Relaxed structures: amorphous Zn42Sn27Ge18Al13 oxide

A learned potential made each cell by melting and quenching, and DFT then relaxed it at 0 K.

A cell of the glass, with its volume free (Al6Ge7O62Sn11Zn17), relaxed in r2SCAN+rVV10:
103
Lattice="10.6842 0 0 0 10.6842 0 0 0 10.6842" pbc="T T T"
Zn 5.591 9.215 0.129
O 10.438 2.962 0.33
O 9.704 5.428 0.374
O 2.73 7.109 0.428
Al 7.181 1.014 0.521
Sn 9.945 7.413 0.549
Ge 2.973 0.463 0.577
O 0.669 8.879 0.552
O 5.488 7.342 0.673
Zn 4.546 3.165 0.861
Sn 0.884 4.749 0.935
O 8.899 0.488 1.103
O 6.221 2.247 1.421
O 6.41 10.322 1.57
O 8.369 7.584 1.736
O 3.756 1.55 1.75
O 8.379 3.275 1.86
Sn 6.74 6.298 1.863
O 0.603 6.541 1.935
O 2.941 9.841 1.859
O 2.474 4.112 2.017
Sn 9.931 1.936 2.053
Sn 2.033 8.034 2.063
O 5.236 4.649 2.247
Zn 7.696 9.292 2.567
Al 6.723 3.486 2.716
Zn 5.341 0.843 2.815
O 1.21 1.396 2.793
O 0.115 3.773 2.856
O 3.57 7.12 3.071
O 7.489 5.076 3.292
O 6.427 7.671 3.331
Ge 1.702 2.978 3.435
Sn 3.597 5.134 3.507
Zn 2.37 10.557 3.602
O 1.233 8.935 3.659
O 9.282 1.233 3.8
Zn 9.32 4.689 3.848
O 6.199 2.454 4.059
O 4.488 9.897 4.149
O 3.219 3.298 4.295
O 8.532 9.148 4.299
Sn 4.838 7.844 4.502
Zn 10.358 9.408 4.616
O 1.787 5.64 4.66
O 9.572 6.362 4.707
Zn 7.897 7.218 4.714
O 4.877 5.724 4.943
Ge 9.946 1.936 5.246
O 0.949 2.663 5.159
O 6.326 0.345 5.347
Al 0.453 6.596 5.421
O 9.103 3.448 5.478
O 2.681 0.001 5.638
Ge 4.544 0.019 5.827
Ge 6.303 2.122 5.843
Zn 7.521 9.683 5.84
O 6.36 8.036 5.976
O 10.519 0.462 6.064
Zn 1.851 4.271 6.139
O 0.357 8.25 6.113
O 3.733 7.842 6.15
Zn 2.164 8.839 6.441
O 4.64 1.705 6.515
O 6.367 3.828 6.463
Al 5.054 4.986 6.534
Zn 1.74 1.295 6.567
O 0.483 5.566 6.915
O 7.693 1.758 7.07
Zn 8.184 3.767 7.168
O 3.517 4.368 7.15
Al 5.093 7.966 7.431
O 4.811 9.831 7.364
O 8.328 9.758 7.608
Zn 10.421 9.894 7.629
O 5.644 6.116 7.716
O 8.732 6.91 7.802
O 1.563 2.565 7.896
O 1.552 9.488 8.233
Ge 10.168 5.932 8.288
Al 8.035 0.874 8.585
O 9.26 4.398 8.628
Ge 8.025 8.308 8.608
Zn 4.824 0.453 8.81
O 3.861 7.474 8.752
O 9.812 0.691 8.904
Sn 3.078 3.504 8.892
O 6.317 8.167 8.939
Zn 0.473 2.072 9.41
O 0.361 6.971 9.412
O 6.675 0.157 9.633
Sn 2.263 8.301 9.634
Sn 5.251 6.231 9.704
O 3.833 1.842 9.753
O 1.583 4.441 9.8
O 7.801 2.234 9.863
O 4.45 4.446 10.028
O 8.942 8.732 10.029
O 3.787 9.91 10.152
Sn 8.503 3.921 10.565
Zn 10.293 10.403 10.584
O 1.356 0.799 10.678
O 7.017 5.33 10.681

A cell of the glass, with its volume free (Al4Ge8O61Sn11Zn17), relaxed in r2SCAN+rVV10:
101
Lattice="10.628 0 0 0 10.628 0 0 0 10.628" pbc="T T T"
Zn 7.695 8.384 0.026
O 0.431 4.294 0.107
O 3.318 10.48 0.125
Zn 6.955 2.663 0.45
Ge 5.032 0.195 0.524
O 9.985 6.67 0.498
O 3.67 6.863 0.637
O 7.808 4.359 0.683
O 6.977 6.734 0.728
Zn 9.204 0.387 0.927
O 1.935 2.421 0.945
Zn 3.576 4.889 1.209
Zn 1.955 0.576 1.339
Sn 0.081 8.367 1.258
Zn 8.692 5.831 1.727
O 0.28 10.361 1.762
O 5.296 4.396 2.022
Sn 0.855 3.669 2.07
Zn 3.534 7.869 2.249
O 5.038 10.566 2.28
Zn 5.939 6.253 2.382
O 1.664 8.149 2.415
O 6.715 2.136 2.516
O 8.57 0.108 2.725
O 10.164 2.219 2.687
O 2.393 4.768 2.783
O 9.969 4.777 2.799
Zn 8.548 3.132 3.052
O 9.684 7.839 3.059
O 1.91 1.095 3.256
Sn 6.741 0.266 3.498
Ge 5.592 3.432 3.465
O 7.578 6.266 3.494
O 4.402 6.725 3.536
Sn 10.458 0.425 3.679
O 6.77 8.798 3.685
O 4.518 2.123 4.115
Sn 3.431 0.372 4.23
O 7.206 3.82 4.247
Ge 8.378 8.198 4.209
Al 1.679 8.325 4.167
O 3.358 8.999 4.157
Zn 10.623 5.767 4.323
Al 3.086 5.538 4.456
O 1.571 6.669 4.671
O 4.648 4.46 4.751
Zn 5.075 8.182 4.827
O 0.93 9.75 4.789
O 5.25 10.446 5.037
Ge 7.838 5.347 5.054
O 9.001 9.63 5.078
O 7.382 1.151 5.248
O 2.096 4.142 5.507
O 9.455 4.674 5.459
O 10.183 1.351 5.56
O 8.443 7.049 5.603
O 2.839 1.182 6.01
Sn 3.727 3.029 5.962
O 3.476 6.357 6.168
Al 8.676 0.266 6.275
Zn 1.018 0.301 6.399
Ge 5.953 0.673 6.457
Zn 10.308 3.257 6.462
O 6.856 5.101 6.553
O 5.724 7.795 6.614
O 5.524 2.312 6.915
Zn 2.068 5.393 7.176
Sn 5.105 5.918 7.179
O 7.181 10.366 7.272
Zn 8.513 7.039 7.526
O 8.78 2.436 7.566
Zn 7.167 3.444 7.568
O 4.065 4.168 7.654
O 4.79 10.479 7.721
O 1.524 9.807 7.809
O 9.611 10.564 7.828
O 0.67 4.135 8.048
O 10.369 7.207 8.05
Sn 5.899 8.866 8.342
O 3.141 1.928 8.709
O 7.672 8.193 8.742
Sn 3.058 10.513 8.703
Ge 9.415 1.382 8.846
Zn 10.545 9.008 8.766
O 8.471 5.43 8.893
O 3.824 8.489 8.886
O 1.983 6.138 9.046
O 5.711 6.35 9.038
Al 4.565 3.085 9.189
O 6.25 3.801 9.279
O 0.441 1.533 9.379
Sn 10.49 5.729 9.391
Sn 1.683 3.101 9.65
Ge 2.768 7.461 9.878
Ge 7.014 5.395 9.986
O 8.365 1.46 10.247
O 3.435 4.045 10.154
O 1.405 8.534 10.285
O 6.053 9.628 10.362
O 5.297 1.785 10.459
O 9.384 9.277 10.615

A cell of the glass, with its volume free (Al6Ge7O62Sn11Zn17), relaxed in r2SCAN+rVV10:
103
Lattice="10.7319 0 0 0 10.7319 0 0 0 10.7319" pbc="T T T"
Ge 6.362 0.749 0.106
Sn 8.526 3.687 0.063
Ge 0.249 1.368 0.174
O 6.713 4.436 0.367
Al 0.621 6.264 0.509
Zn 3.852 6.465 0.58
O 2.197 7.304 0.657
Zn 6.363 8.328 0.725
O 7.531 1.862 0.836
O 1.77 1.94 0.869
Zn 2.533 3.796 1.122
Ge 9.127 7.786 1.062
O 6.084 10.136 1.148
O 9.978 0.641 1.487
O 1.093 4.903 1.633
O 1.656 10.058 1.688
O 9.492 3.266 1.841
O 10.206 6.683 1.928
O 7.541 7.154 1.926
Zn 6.56 5.365 2.024
O 4.533 5.582 2.054
O 4.75 1.371 2.262
Sn 2.799 0.949 2.447
O 9.134 9.044 2.4
Sn 8.528 1.656 2.617
Sn 10.15 4.916 2.886
O 2.973 3.015 3.025
Sn 0.054 10.068 2.998
Zn 5.334 10.277 3.059
O 5.449 8.084 3.16
O 8.15 4.92 3.334
Zn 5.325 2.781 3.583
O 1.014 8.34 3.615
O 1.237 0.807 3.719
Sn 7.522 8.242 3.69
Sn 4.369 6.443 3.83
O 7.182 2.17 3.909
O 7.046 10.134 3.9
O 9.47 0.639 4.137
O 3.673 10.605 4.144
O 0.295 3.568 4.241
O 5.598 4.868 4.174
Ge 2.083 3.702 4.364
O 10.314 6.092 4.534
O 2.677 5.317 4.569
Al 7.209 5.129 4.776
Zn 2.643 9.139 4.8
Ge 0.168 7.758 5.088
O 9.221 8.44 5.132
Zn 0.195 1.618 5.157
O 7.201 6.886 5.203
Zn 7.804 0.478 5.301
O 3.678 7.588 5.299
O 4.943 2.509 5.503
Zn 3.656 1.049 5.765
O 2.121 2.541 5.75
O 0.931 9.348 5.788
O 7.314 4.167 6.227
Zn 10.383 5.147 6.166
Zn 2.723 6.326 6.41
O 0.784 6.842 6.566
O 7.345 9.663 6.695
Ge 6.089 2.728 6.825
Sn 8.189 7.872 6.859
O 10.48 1.046 6.986
O 7.497 1.562 6.953
O 2.691 0.134 7.223
Al 1.724 3.127 7.412
O 0.013 3.693 7.352
O 2.595 4.628 7.427
O 8.939 6.025 7.407
O 5.169 1.12 7.609
Sn 0.783 10.182 7.575
Al 7.321 5.04 7.821
Zn 9.229 2.271 7.877
O 6.621 6.79 7.93
Al 6.467 10.613 7.869
O 9.711 8.835 7.968
O 5.764 3.961 8.112
O 3.724 6.761 8.254
O 5.285 9.34 8.403
Zn 0.304 7.392 8.464
Ge 5.19 7.632 8.657
O 1.691 8.747 8.652
O 2.268 2.272 8.819
O 8.281 3.84 8.768
Zn 10.197 4.856 8.842
Sn 3.612 0.817 8.921
Al 2.802 5.4 8.957
O 7.357 0.219 9.405
O 1.144 5.841 9.455
Zn 9.047 9.796 9.579
O 0.263 10.663 9.812
O 10 2.452 9.948
Zn 5.273 3.716 10.018
O 5.051 1.74 10.182
O 3.544 4.612 10.348
O 5.296 7.25 10.361
O 3.312 10.321 10.406
O 8.105 8.414 10.497
O 9.632 5.375 10.614
Sn 1.744 9.106 10.637
O 10.637 8.015 10.674

A cell of the glass, with its volume free (Al6Ge7O62Sn11Zn17), relaxed in r2SCAN+rVV10:
103
Lattice="10.8947 0 0 0 10.8947 0 0 0 10.8947" pbc="T T T"
O 1.915 5.033 0.211
Al 5.677 5.259 0.153
O 1.893 2.059 0.27
Zn 5.113 8.097 0.638
O 3.122 7.756 0.702
Zn 10.398 5.71 0.921
O 8.359 10.784 0.999
O 4.596 4.24 1.074
Al 7.372 1.297 1.342
O 6.254 6.364 1.344
Zn 3.978 1.197 1.369
Zn 8.249 8.87 1.403
Sn 1.852 9.159 1.377
Zn 10.182 0.44 1.689
O 6.291 9.038 1.791
O 10.515 4.16 1.891
O 5.786 0.99 2.034
O 9.324 7.109 1.976
O 0.013 9.56 1.968
Zn 1.054 2.909 2.072
O 3.137 10.467 2.126
O 2.864 2.365 2.694
Zn 4.801 5.533 2.662
O 7.958 2.029 2.817
Zn 7.653 6.433 2.753
O 10.758 1.641 3.001
O 1.518 7.797 2.962
O 4.327 7.433 3.146
Zn 9.333 3.357 3.167
O 2.917 5.266 3.417
Sn 10.459 8.085 3.43
O 8.681 9.144 3.44
O 7.808 4.717 3.546
Sn 5.671 8.85 3.653
Al 2.776 6.939 3.831
Zn 3.205 0.272 3.93
Sn 6.469 1.334 3.932
O 5.237 4.219 4.11
Sn 3.241 3.501 4.275
O 6.755 7.337 4.439
O 1.124 3.635 4.505
O 4.596 1.607 4.571
O 6.774 10.375 4.583
O 4.146 9.594 4.745
Zn 0.372 1.566 4.827
O 10.611 6.416 4.794
Ge 6.832 4.278 4.92
Ge 8.681 9.904 5.069
O 9.068 0.73 5.193
O 10.445 9.128 5.207
O 9.398 3.749 5.336
O 2.087 0.752 5.45
Ge 10.892 4.734 5.35
O 6.993 2.547 5.536
O 2.678 7.292 5.549
Al 3.619 8.654 6.102
O 3.313 3.354 6.275
Zn 5.051 1.9 6.427
O 6.675 5.214 6.376
Sn 7.027 7.262 6.447
Zn 10.151 7.721 6.526
O 8.113 8.946 6.467
Sn 9.051 2.078 6.74
O 0.118 2.158 6.684
O 0.747 5.005 6.956
O 5.1 8.228 7.013
Ge 2.574 0.336 7.077
Zn 2.184 6.232 7.098
O 8.826 6.407 7.113
O 2.446 9.466 7.169
O 4.326 0.393 7.366
O 4.178 5.85 7.423
Zn 1.443 3.16 7.546
Al 4.099 4.146 7.637
O 5.444 3.085 7.893
O 9.123 0.497 7.966
O 8.225 3.245 8.179
O 10.83 8.177 8.289
O 1.796 1.096 8.441
Sn 8 5.212 8.507
O 6.625 6.787 8.466
Ge 4.814 7.103 8.59
Zn 5.325 10.122 8.563
O 2.812 3.837 8.792
O 2.528 7.211 8.829
Zn 1.628 8.965 8.854
O 6.687 0.379 9.208
Sn 6.392 2.405 9.48
O 4.925 8.595 9.614
Ge 10.034 7.632 9.744
Sn 8.704 0.138 9.83
O 6.71 4.442 9.928
O 9.317 6.006 9.916
Al 1.255 0.803 10.099
O 4.401 6.049 10.077
O 8.917 8.892 10.261
O 1.844 10.048 10.418
O 4.608 2.024 10.468
Ge 2.411 6.576 10.49
O 10.482 0.74 10.577
Sn 3.19 3.495 10.719
O 7.848 2.083 10.767
O 0.577 7.303 10.861

A cell of the glass, with its volume free (Al4Ge7O59Sn11Zn17), relaxed in r2SCAN+rVV10:
98
Lattice="10.786 0 0 0 10.786 0 0 0 10.786" pbc="T T T"
O 8.317 0.931 0.319
Zn 2.217 0.998 0.266
Sn 2.936 6.912 0.412
O 4.527 8.357 0.434
O 4.212 0.488 0.514
O 7.365 7.141 0.59
Sn 0.098 9.575 0.604
Ge 8.567 5.864 0.846
O 1.232 7.926 0.849
Sn 1.442 3.759 0.934
O 8.174 4.16 0.865
Al 4.823 9.854 1.308
O 6.437 2.309 1.431
Zn 5.561 6.762 1.365
O 2.823 2.545 1.521
O 0.962 0.225 1.717
O 6.542 9.986 1.812
Al 7.442 0.756 1.976
Zn 4.496 1.905 2.1
O 10.609 3.018 2.139
O 9.595 5.942 2.238
O 9.891 8.767 2.238
O 1.185 5.174 2.324
O 3.674 6.625 2.284
Zn 0.364 7.193 2.476
Zn 7.186 3.752 2.619
O 6.476 5.583 2.563
O 8.967 0.439 2.885
O 4.21 9.847 2.98
Sn 0.033 1.24 3.128
Al 10.367 4.509 3.15
O 6.494 1.012 3.553
Zn 3.485 8.183 3.67
Zn 2.389 5.553 3.764
Ge 9.509 9.48 3.84
O 8.806 3.906 3.867
O 1.674 7.53 3.9
Sn 6.065 9.764 3.933
O 4.039 2.095 4.201
Sn 5.648 5.868 4.308
O 5.419 7.859 4.274
O 1.142 2.339 4.359
O 6.256 3.811 4.522
O 7.89 9.141 4.516
O 0.013 10.487 4.502
O 0.467 4.946 4.634
O 10.018 7.986 4.949
O 3.857 5.473 4.998
Ge 2.579 1.882 5.21
Sn 5.831 1.873 5.251
Ge 7.944 4.179 5.394
O 7.241 5.904 5.556
O 5.6 10.645 5.698
Zn 8.306 7.536 5.82
Sn 1.093 8.013 5.756
O 7.682 2.481 6.029
O 3.151 8.282 6.017
O 2.555 0.497 6.175
O 2.479 3.367 6.418
Sn 0.479 4.248 6.442
Zn 3.949 10.031 6.492
O 9.196 4.658 6.611
Zn 3.446 6.457 6.645
O 1.427 6.196 6.772
O 5.069 2.416 6.984
Zn 8.939 1.812 7.23
O 0.024 2.351 7.224
O 0.782 8.975 7.436
Ge 3.759 3.267 7.686
O 8.672 7.901 7.673
O 4.189 5.043 7.908
Zn 9.893 9.451 8.008
O 8.762 0.18 8.164
O 0.31 4.56 8.472
Zn 8.902 4.871 8.513
O 4.011 10.063 8.461
O 6.044 7.027 8.699
Zn 2.189 9.359 8.701
Zn 1.463 6.098 8.789
Al 10.783 2.857 8.942
O 9.001 2.941 9.14
O 3.501 2.546 9.214
O 6.752 4.361 9.174
Ge 5.389 5.462 9.197
O 2.842 7.478 9.199
Zn 4.861 8.556 9.245
Zn 4.596 0.921 9.342
O 6.532 1.325 9.31
Sn 7.898 7.773 9.487
Ge 7.806 0.021 9.64
O 6.726 9.422 9.614
O 9.195 6.169 9.946
O 1.236 10.397 9.974
O 9.3 9.266 10.1
O 0.854 2.437 10.353
Sn 7.389 2.803 10.386
O 1.901 5.305 10.536
O 4.647 5.615 10.746

A cell of the glass, with its volume free (Al6Ge7O59Sn10Zn16), relaxed in r2SCAN+rVV10:
98
Lattice="10.4739 0 0 0 10.4739 0 0 0 10.4739" pbc="T T T"
O 1.111 8.695 0.485
Zn 0.651 5.581 0.709
Al 10.21 9.922 0.721
O 4.935 4.95 0.822
O 6.491 10.307 0.876
Sn 0.099 2.4 1.034
O 6.918 2.76 1.147
O 2.572 6.536 1.149
O 4.058 8.942 1.306
O 7.584 6.425 1.531
Ge 2.474 8.237 1.516
O 3.498 1.195 1.6
O 9.114 9.041 1.811
O 0.594 0.589 1.862
O 1.547 3.483 2.055
Zn 5.857 5.847 2.177
Al 7.599 9.814 2.169
O 10.383 5.924 2.446
O 9.437 3.07 2.54
Zn 4.956 10.158 2.484
Ge 7.768 2.555 2.613
Zn 8.946 7.165 2.806
O 6.543 8.769 3.006
O 1.865 8.52 3.137
O 7.861 0.831 3.198
Sn 2.751 2.211 3.177
Zn 0.758 10.062 3.561
O 4.334 3.231 3.68
Sn 0.71 4.607 3.668
O 7.096 3.541 3.934
O 5.225 6.339 3.87
O 5.082 0.835 4.037
O 2.311 5.662 4.176
O 2.405 0.581 4.419
Zn 2.933 7.496 4.415
O 1.499 3.001 4.595
Zn 4.024 4.954 4.566
O 8.142 7 4.64
O 4.377 8.854 4.648
Sn 6.232 7.842 4.731
O 9.847 9.8 4.861
Al 5.399 2.485 4.983
O 9.562 4.619 4.951
Ge 3.96 0.03 5.265
Sn 8.236 0.428 5.372
O 9.421 2.069 5.353
Ge 8.209 3.4 5.385
O 6.902 9.488 5.748
O 0.528 7.01 5.828
O 6.983 2.027 5.855
Zn 0.806 1.839 5.96
O 5.044 4.04 5.98
Sn 9.146 6.154 6.226
O 4.502 1.485 6.318
O 3.362 6.947 6.341
Zn 0.013 8.89 6.46
O 7.71 4.555 6.708
O 3.144 9.783 6.732
O 6.116 7.283 6.791
Ge 1.818 6.413 6.931
O 1.98 4.67 7.059
Zn 3.678 3.45 7.246
Zn 5.757 5.422 7.225
O 0.596 0.119 7.328
O 8.998 7.808 7.37
O 8.351 0.114 7.516
O 2.163 2.173 7.509
Zn 4.172 8.296 7.569
Sn 7.273 8.81 7.726
Al 2.283 0.379 7.813
O 9.968 5.04 7.833
Zn 5.658 1.28 7.936
O 9.902 2.364 8.09
O 1.478 7.477 8.298
O 5.657 9.831 8.366
Al 9.727 0.576 8.541
Sn 1.012 3.651 8.578
O 4.574 4.675 8.584
Sn 8.531 3.838 8.66
O 7.03 2.501 8.887
O 4.333 7.54 9.324
O 7.348 5.269 9.402
O 9.944 9.485 9.416
O 2.817 10.407 9.407
O 4.535 2.073 9.535
Al 0.326 7.972 9.473
O 7.224 8.069 9.653
O 1.9 4.961 9.785
Sn 3.687 5.834 10.038
O 1.596 2.205 10.102
Zn 5.697 3.627 10.109
O 9.968 3.883 10.234
O 9.756 6.756 10.187
Zn 5.375 8.967 10.23
Ge 7.996 6.64 10.322
O 9.336 1.048 10.449
Zn 7.28 1.261 10.384
Ge 3.172 1.353 10.354
